Relaxed structures: Fm-3m KCl(110) on F-43m SiGe(110)

3 cells of KCl(110) on 4 of SiGe(110), with [1-1-2] along [1-10]; the film is strained by +2.3% and +2.3% in the plane and −1.6% along its normal. The learned potential PET-MAD placed the film on the substrate, for up to three pairs of terminations. DFT then relaxed up to 6 Å on each side of the interface, with the rest of the substrate held and the rest of the film rigid, and the same atoms of each slab alone.

The interface (27 Cl, 48 Ge, 8 H, 27 K and 48 Si atoms), relaxed in r2SCAN+rVV10:
158
Lattice="7.8213 0 0 0 11.061 0 0 0 56" pbc="T T F"
H 1.962 3.64 6.533
H 5.872 3.64 6.533
H 1.962 9.171 6.533
H 5.872 9.171 6.533
H 0.014 0.519 6.563
H 3.924 0.519 6.563
H 0.014 6.05 6.563
H 3.924 6.05 6.563
Si 0.007 1.399 7.77
Si 3.918 1.399 7.77
Ge 1.963 2.748 7.785
Ge 5.874 2.748 7.785
Si 0.007 6.929 7.77
Si 3.918 6.929 7.77
Ge 1.963 8.278 7.785
Ge 5.874 8.278 7.785
Ge 0.007 0.002 9.705
Ge 3.918 0.002 9.705
Si 1.961 4.153 9.704
Si 5.872 4.153 9.704
Ge 0.007 5.533 9.705
Ge 3.918 5.533 9.705
Si 1.961 9.684 9.704
Si 5.872 9.684 9.704
Si 0.003 1.384 11.658
Si 3.913 1.384 11.658
Ge 1.959 2.766 11.66
Ge 5.87 2.766 11.66
Si 0.003 6.914 11.658
Si 3.913 6.914 11.658
Ge 1.959 8.297 11.66
Ge 5.87 8.297 11.66
Ge 0 0 13.614
Ge 3.911 0 13.614
Si 1.955 4.148 13.614
Si 5.866 4.148 13.614
Ge 0 5.53 13.614
Ge 3.911 5.53 13.614
Si 1.955 9.678 13.614
Si 5.866 9.678 13.614
Si 0 1.383 15.569
Si 3.911 1.383 15.569
Ge 1.955 2.765 15.569
Ge 5.866 2.765 15.569
Si 0 6.913 15.569
Si 3.911 6.913 15.569
Ge 1.955 8.296 15.569
Ge 5.866 8.296 15.569
Ge 0 0 17.524
Ge 3.911 0 17.524
Si 1.955 4.148 17.524
Si 5.866 4.148 17.524
Ge 0 5.53 17.524
Ge 3.911 5.53 17.524
Si 1.955 9.678 17.524
Si 5.866 9.678 17.524
Si 0 1.383 19.48
Si 3.911 1.383 19.48
Ge 1.955 2.765 19.48
Ge 5.866 2.765 19.48
Si 0 6.913 19.48
Si 3.911 6.913 19.48
Ge 1.955 8.296 19.48
Ge 5.866 8.296 19.48
Ge 0 0 21.435
Ge 3.911 0 21.435
Si 1.955 4.148 21.435
Si 5.866 4.148 21.435
Ge 0 5.53 21.435
Ge 3.911 5.53 21.435
Si 1.955 9.678 21.435
Si 5.866 9.678 21.435
Si 0 1.383 23.39
Si 3.911 1.383 23.39
Ge 1.955 2.765 23.39
Ge 5.866 2.765 23.39
Si 0 6.913 23.39
Si 3.911 6.913 23.39
Ge 1.955 8.296 23.39
Ge 5.866 8.296 23.39
Si 1.948 4.175 25.339
Si 1.961 9.688 25.326
Si 5.869 9.678 25.343
Ge 0.004 11.052 25.349
Ge 3.918 0.012 25.361
Si 5.872 4.155 25.36
Ge 3.91 5.561 25.379
Ge 7.816 5.561 25.368
Si 3.903 1.369 27.341
Ge 1.933 2.701 27.266
Ge 5.918 2.666 27.304
Si 3.917 6.977 27.328
Ge 1.929 8.309 27.316
Ge 5.876 8.342 27.333
Si 0.045 1.259 27.38
Si 7.8 6.907 27.359
Si 1.901 4.519 28.739
Si 5.953 4.549 28.683
Si 1.908 10.134 28.824
Si 5.828 9.882 29.159
Ge 3.919 5.612 29.302
Ge 3.894 0.228 29.472
Ge 0.023 5.74 29.546
Ge 7.781 0.22 29.606
Cl 5.614 8.693 30.976
K 2.411 1.796 32.049
K 0.635 8.52 32.026
K 5.497 5.305 32.313
Cl 0.033 3.469 32.436
Cl 2.94 6.833 32.553
Cl 1.579 10.679 34.181
K 6.78 1.481 34.345
Cl 4.14 3.203 34.284
K 4.197 8.8 34.339
Cl 6.838 7.099 34.382
K 1.533 5.111 34.468
K 2.873 1.424 36.484
K 5.489 5.125 36.47
K 0.327 8.841 36.501
Cl 5.498 10.665 36.456
Cl 0.258 3.238 36.566
Cl 2.913 6.99 36.568
K 6.809 1.433 38.672
Cl 4.202 3.276 38.672
K 1.595 5.12 38.672
Cl 6.809 6.963 38.672
K 4.202 8.807 38.672
Cl 1.595 10.65 38.672
K 2.899 1.433 40.844
Cl 0.292 3.276 40.844
K 5.506 5.12 40.844
Cl 2.899 6.963 40.844
K 0.292 8.807 40.844
Cl 5.506 10.65 40.844
K 6.809 1.433 43.016
Cl 4.202 3.276 43.016
K 1.595 5.12 43.016
Cl 6.809 6.963 43.016
K 4.202 8.807 43.016
Cl 1.595 10.65 43.016
K 2.899 1.433 45.188
Cl 0.292 3.276 45.188
K 5.506 5.12 45.188
Cl 2.899 6.963 45.188
K 0.292 8.807 45.188
Cl 5.506 10.65 45.188
K 6.816 1.433 47.401
Cl 4.205 3.275 47.393
K 1.602 5.12 47.401
Cl 6.812 6.962 47.393
K 4.209 8.807 47.401
Cl 1.598 10.649 47.393
K 2.901 1.428 49.422
K 5.508 5.115 49.422
K 0.294 8.802 49.422
Cl 0.301 3.276 49.473
Cl 2.909 6.963 49.473
Cl 5.516 10.649 49.473

The strained slab of Fm-3m KCl(110) alone (27 Cl and 27 K atoms), relaxed in r2SCAN+rVV10:
54
Lattice="7.8213 0 0 0 11.061 0 0 0 30.72" pbc="T T F"
Cl 0.314 3.247 6.733
Cl 2.921 6.934 6.733
Cl 5.528 10.621 6.733
K 2.917 1.404 6.795
K 5.524 5.091 6.795
K 0.31 8.778 6.795
K 6.828 1.407 8.805
Cl 4.219 3.25 8.832
K 1.614 5.094 8.805
Cl 6.826 6.937 8.832
K 4.221 8.781 8.805
Cl 1.611 10.624 8.832
K 2.914 1.407 11.034
Cl 0.305 3.252 11.021
K 5.522 5.094 11.034
Cl 2.912 6.939 11.021
K 0.307 8.781 11.034
Cl 5.519 10.626 11.021
K 6.822 1.408 13.186
Cl 4.215 3.252 13.186
K 1.608 5.095 13.186
Cl 6.822 6.939 13.186
K 4.215 8.782 13.186
Cl 1.608 10.626 13.186
K 2.912 1.408 15.358
Cl 0.305 3.252 15.358
K 5.519 5.095 15.358
Cl 2.912 6.939 15.358
K 0.305 8.782 15.358
Cl 5.519 10.626 15.358
K 6.822 1.408 17.53
Cl 4.215 3.252 17.53
K 1.608 5.095 17.53
Cl 6.822 6.939 17.53
K 4.215 8.782 17.53
Cl 1.608 10.626 17.53
K 2.912 1.408 19.702
Cl 0.305 3.252 19.702
K 5.519 5.095 19.702
Cl 2.912 6.939 19.702
K 0.305 8.782 19.702
Cl 5.519 10.626 19.702
K 6.829 1.409 21.915
Cl 4.218 3.25 21.907
K 1.615 5.096 21.915
Cl 6.825 6.937 21.907
K 4.222 8.783 21.915
Cl 1.611 10.624 21.907
K 2.914 1.403 23.936
K 5.521 5.09 23.936
K 0.307 8.777 23.936
Cl 0.314 3.251 23.987
Cl 2.921 6.938 23.987
Cl 5.529 10.625 23.987
